Relaxed point defects in La2O3 (P-3m1)

Each is one defect in a periodic cell, named by the atoms that it adds and removes. Nearby atoms may have rearranged, and its site needn't be the most stable one. Unless it was free, the lattice is the bulk crystal's, which may come from another functional.

N in place of one O atom (La24NO35, charge +1), loosely relaxed in r2SCAN:
60
Lattice="7.8706 0 -6.1264 -3.9353 6.8161 -6.1264 3.9353 6.8161 6.1264" pbc="T T T"
O 5.886 5.694 -8.363
O 3.858 9.113 -8.282
O 1.961 5.697 -8.245
La 3.931 4.606 -7.651
La 5.84 7.969 -7.662
La 1.899 7.971 -7.647
O 6.043 3.464 -6.164
O 4.001 6.812 -6.152
O 5.883 10.053 -6.195
O -0.047 6.899 -6.144
La 1.969 5.677 -4.706
La -0.063 9.086 -4.655
La 3.842 2.251 -4.631
La 7.82 2.371 -4.565
La -1.995 5.689 -4.643
La 5.966 5.667 -4.612
La 3.982 9.042 -4.635
La 7.886 9.035 -4.582
La 5.899 12.51 -4.623
O 3.952 4.524 -4.056
O -0.026 4.554 -4.072
O -2.06 7.97 -4.051
O 1.961 7.971 -4.072
O 5.839 1.168 -3.979
O 5.941 7.914 -3.956
O 3.927 11.321 -3.997
O 7.855 11.323 -3.98
O 8.044 4.65 -3.759
O 0.015 2.336 -2.253
O 1.978 5.679 -2.289
O -0.018 8.97 -2.255
O 3.874 2.27 -2.212
O 5.894 5.641 -2.211
O 3.942 9.058 -2.211
O 2.013 12.437 -2.174
O 7.835 9.147 -2.137
La 3.93 4.534 -1.603
La 0.001 4.586 -1.613
La 1.979 7.925 -1.615
La 1.924 1.099 -1.545
La 5.913 7.914 -1.509
La 9.85 8.196 -1.459
La 0.148 11.173 -1.472
La 3.971 11.315 -1.541
La 7.781 4.528 -1.379
O 10.546 6.089 -0.795
O 5.898 3.51 -0.114
N 11.712 6.779 -0.066
O 1.918 10.102 -0.074
O 1.948 3.501 -0.023
O 0.044 6.728 -0.004
O 3.879 6.779 -0.034
O 7.677 6.78 -0.038
O 5.848 10.165 0.011
La 1.986 5.68 1.261
La 5.857 5.641 1.538
La 3.908 9.069 1.475
O 5.851 7.909 2.162
O 3.825 4.561 2.265
O 1.956 7.837 2.279

N in place of one O atom (La24NO35, charge +3), loosely relaxed in r2SCAN:
60
Lattice="7.8706 0 -6.1264 -3.9353 6.8161 -6.1264 3.9353 6.8161 6.1264" pbc="T T T"
O 5.851 5.483 -8.448
O 2.026 5.809 -8.19
La 6.229 7.682 -7.797
La 3.901 4.446 -7.71
La 1.821 8.087 -7.54
N 4.262 8.788 -7.057
O 5.358 9.602 -6.454
O 4.186 7.471 -6.351
O 2.059 3.443 -6.188
O 0.041 6.948 -6.236
O 7.805 0.048 -6.071
O 5.98 3.374 -6.125
O 7.846 6.678 -6.096
La 7.913 2.27 -4.83
La -2.067 5.589 -4.712
La 3.96 2.395 -4.633
La 1.875 5.682 -4.616
La 7.91 8.985 -4.604
La 0.001 9.133 -4.623
La 6.027 5.668 -4.543
La 5.892 12.734 -4.495
La 3.911 9.148 -4.433
O -0.021 4.524 -4.082
O 3.948 4.711 -4.11
O 7.682 11.284 -4.101
O -1.983 7.919 -3.99
O 1.974 7.951 -3.991
O 5.896 7.96 -3.879
O 3.998 11.443 -3.929
O 6.005 1.322 -3.781
O 7.855 4.371 -3.739
O 0.011 2.22 -2.224
O 3.884 2.398 -2.23
O 1.895 5.688 -2.234
O 5.912 5.718 -2.154
O 0.101 9.106 -2.166
O 7.916 9.069 -2.204
O 9.828 5.573 -2.05
O 1.97 12.505 -2.126
O 3.936 9.144 -2.034
La 2.004 1.163 -1.57
La -0.005 4.456 -1.589
La 3.908 4.65 -1.513
La 2.029 7.928 -1.475
La 9.852 7.89 -1.532
La 5.93 7.983 -1.458
La 0.067 11.353 -1.514
La 3.985 11.431 -1.461
La 7.788 4.647 -1.371
O 1.908 3.447 0.028
O 5.71 3.552 0.002
O 3.905 6.783 -0.018
O 7.935 6.792 -0.029
O 1.898 10.193 0.064
La 5.879 5.694 1.526
La 3.915 9.036 1.468
La 1.946 5.572 1.573
O 5.946 7.975 2.105
O 3.936 4.562 2.244
O 1.955 7.856 2.159

N in place of one O atom (La24NO35, charge +2, atomic moments summing to 0.7 μB), loosely relaxed in r2SCAN:
60
Lattice="7.8706 0 -6.1264 -3.9353 6.8161 -6.1264 3.9353 6.8161 6.1264" pbc="T T T"
O 5.89 5.68 -8.364
O 1.902 5.67 -8.277
O 3.856 9.114 -8.287
La 3.909 4.631 -7.673
La 1.919 7.951 -7.666
La 5.825 7.951 -7.66
O 6.015 3.47 -6.177
O 3.947 6.808 -6.196
O 5.855 10.165 -6.236
O -0.058 6.884 -6.149
La 3.878 2.251 -4.662
La 1.972 5.652 -4.702
La -0.069 9.059 -4.656
La 7.851 2.41 -4.555
La -1.945 5.678 -4.628
La 5.965 5.679 -4.624
La 3.938 9.027 -4.642
La 7.878 9.049 -4.593
La 5.773 12.443 -4.577
O 5.897 1.123 -4.054
O -0.019 4.523 -4.061
O 3.964 4.518 -4.068
O 1.95 7.949 -4.064
O 7.834 11.381 -4.052
O 5.924 7.937 -3.991
O -2.071 7.955 -4.031
O 3.856 11.301 -3.977
O 8.03 4.662 -3.753
O 3.909 2.255 -2.25
O 1.982 5.652 -2.283
O 0.019 2.303 -2.241
O 5.871 5.672 -2.22
O -0.028 8.94 -2.243
O 3.931 9.04 -2.215
O 7.814 9.176 -2.169
O 1.957 12.449 -2.145
La 1.991 1.133 -1.565
La 3.937 4.523 -1.61
La 0.006 4.564 -1.6
La 1.976 7.892 -1.613
La 5.899 7.93 -1.514
La 9.799 8.252 -1.453
La 3.914 11.289 -1.507
La 7.734 4.526 -1.373
La 0.14 11.098 -1.448
O 10.722 6.205 -0.735
O 5.858 3.487 -0.104
O 7.777 6.758 -0.078
O 1.923 10.082 -0.081
O 1.953 3.474 -0.016
O 0.045 6.729 -0.005
O 3.884 6.761 0.002
O 5.848 10.165 0.005
La 1.971 5.684 1.269
La 3.917 9.035 1.491
La 5.799 5.634 1.555
O 5.888 7.901 2.149
O 3.79 4.539 2.303
O 1.931 7.838 2.302
N 3.918 6.848 5.995

N in place of one O atom (La24NO35, atomic moments summing to 0.7 μB), loosely relaxed in r2SCAN:
60
Lattice="7.8706 0 -6.1264 -3.9353 6.8161 -6.1264 3.9353 6.8161 6.1264" pbc="T T T"
O 1.972 5.663 -8.314
O 5.919 5.668 -8.311
N 3.885 9.04 -8.173
La 3.944 4.541 -7.638
La 1.92 7.917 -7.611
La 5.979 7.893 -7.619
O 0.063 6.845 -6.18
O 5.899 3.399 -6.126
O 3.95 6.684 -6.076
O -3.928 6.823 -6.116
O 5.962 10.25 -6.124
La 3.944 9.095 -4.661
La 3.936 2.262 -4.613
La 7.859 2.255 -4.637
La -1.966 5.685 -4.62
La 1.991 5.681 -4.621
La 5.886 5.666 -4.621
La 0.011 9.114 -4.621
La 7.866 9.097 -4.624
La 5.914 12.491 -4.628
O 5.902 1.128 -3.953
O 0.005 4.552 -3.974
O -1.961 7.969 -3.951
O 1.985 7.966 -3.992
O 5.895 7.955 -3.993
O 3.937 11.355 -3.986
O 7.891 11.371 -3.966
O 3.935 4.518 -3.94
O 7.88 4.523 -3.935
O -0.001 2.273 -2.171
O 3.932 2.264 -2.17
O 1.972 5.695 -2.18
O 5.889 5.699 -2.179
O 9.831 5.697 -2.158
O 0.021 9.092 -2.173
O 3.937 9.096 -2.207
O 7.865 9.089 -2.185
O 1.972 12.496 -2.159
La 1.969 1.137 -1.515
La 0.022 4.542 -1.522
La 3.928 4.535 -1.504
La 7.844 4.627 -1.488
La 1.99 7.953 -1.529
La 5.894 7.973 -1.527
La 9.83 7.969 -1.515
La -0.009 11.365 -1.499
La 3.937 11.353 -1.526
O 1.97 3.43 -0.02
O 5.811 3.482 0.041
O -0.009 6.807 -0.026
O 3.93 6.841 0.001
O 7.846 6.822 -0.021
O 1.989 10.226 0.002
O 5.902 10.205 -0.014
La 1.962 5.679 1.516
La 5.891 5.677 1.516
La 3.935 9.089 1.503
O 3.913 4.559 2.193
O 1.959 7.952 2.164
O 5.902 7.954 2.175

N in place of one O atom (La48NO71, charge -1), relaxed in r2SCAN:
120
Lattice="-11.8059 -6.8161 0 0 -13.6322 0 -7.8706 0 12.2527" pbc="T T T"
O -11.804 -13.633 0.001
O -3.954 -13.637 0.001
O -9.822 -10.24 0.002
O -5.903 -10.224 0.002
O -1.977 -10.207 0.005
O -7.847 -6.815 0.001
O -3.934 -6.817 0.004
O -5.901 -3.407 0
O -1.975 -3.428 0.002
La -11.808 -18.225 1.502
La -9.842 -14.783 1.51
La -5.886 -14.766 1.507
La -11.804 -11.366 1.513
La -7.88 -11.351 1.509
La -3.94 -11.359 1.514
La -1.968 -7.968 1.51
La -9.879 -7.926 1.501
La -5.913 -7.947 1.51
La -7.865 -4.543 1.511
La -3.92 -4.54 1.508
La -1.922 -1.114 1.501
O -11.807 -15.903 2.175
O -7.86 -15.901 2.173
O -9.837 -12.506 2.175
O -5.91 -12.493 2.174
O -1.997 -12.481 2.21
O -11.802 -9.123 2.209
O -7.868 -9.088 2.174
O -3.944 -9.089 2.176
O -9.808 -5.661 2.207
O -5.896 -5.674 2.174
O -1.961 -5.69 2.174
O -3.934 -2.277 2.174
O -11.805 -18.19 3.982
O -13.778 -14.778 3.963
O -9.836 -14.779 3.962
O -5.891 -14.767 3.959
O -11.799 -11.379 3.97
O -7.877 -11.356 3.961
O -3.953 -11.357 3.97
O -13.759 -7.95 3.982
O -9.844 -7.943 3.981
O -5.905 -7.945 3.962
O -7.85 -4.533 3.967
O -3.921 -4.547 3.961
La -13.782 -19.312 4.627
La -11.807 -15.918 4.609
La -7.859 -15.899 4.619
La -13.764 -12.504 4.618
La -9.833 -12.508 4.621
La -5.911 -12.497 4.62
La -11.799 -9.098 4.627
La -7.876 -9.08 4.609
La -3.944 -9.093 4.621
La -9.824 -5.671 4.628
La -5.893 -5.674 4.62
La -3.919 -2.272 4.609
O -13.785 -17.043 6.126
O -15.737 -13.632 6.127
O -11.812 -13.642 6.127
O -7.866 -13.631 6.099
O -13.763 -10.235 6.128
O -9.837 -10.225 6.127
O -5.909 -10.216 6.126
O -7.862 -6.805 6.129
O -9.836 -3.41 6.128
O -5.889 -3.407 6.124
O -3.935 0.001 6.127
O -11.804 -6.815 6.156
La -15.752 -18.175 7.647
La -13.775 -14.775 7.632
La -9.841 -14.778 7.626
La -15.73 -11.357 7.634
La -11.796 -11.367 7.648
La -7.875 -11.349 7.628
La -13.764 -7.953 7.633
La -9.839 -7.943 7.634
La -5.908 -7.942 7.633
La -11.813 -4.549 7.633
La -7.865 -4.533 7.646
La -5.891 -1.137 7.629
O -15.751 -15.9 8.291
O -11.819 -15.915 8.282
O -13.768 -12.504 8.293
O -9.829 -12.506 8.272
O -5.915 -12.498 8.274
O -15.722 -9.094 8.284
O -11.798 -9.091 8.294
O -7.873 -9.069 8.283
O -13.782 -5.683 8.293
O -9.837 -5.671 8.293
O -5.894 -5.671 8.292
O -7.865 -2.26 8.273
O -9.866 -14.788 10.044
O -7.872 -11.326 10.046
O -17.677 -7.966 10.046
O -15.74 -18.171 10.081
O -17.712 -14.758 10.078
O -13.777 -14.773 10.079
O -15.73 -11.36 10.079
O -11.807 -11.359 10.083
O -13.764 -7.955 10.08
O -9.837 -7.942 10.08
O -11.812 -4.549 10.079
O -7.866 -4.547 10.082
La -15.751 -15.909 10.743
La -11.809 -15.907 10.739
La -17.706 -12.482 10.744
La -13.759 -12.501 10.746
La -15.735 -9.089 10.74
La -11.794 -9.097 10.746
La -7.869 -9.083 10.739
La -13.787 -5.682 10.745
La -9.832 -5.665 10.746
La -17.753 -19.334 10.754
La -9.795 -12.524 10.755
La -7.867 -2.223 10.754
O -15.74 -13.632 12.25
O -17.701 -17.018 12.251
N -7.874 -0.001 12.251
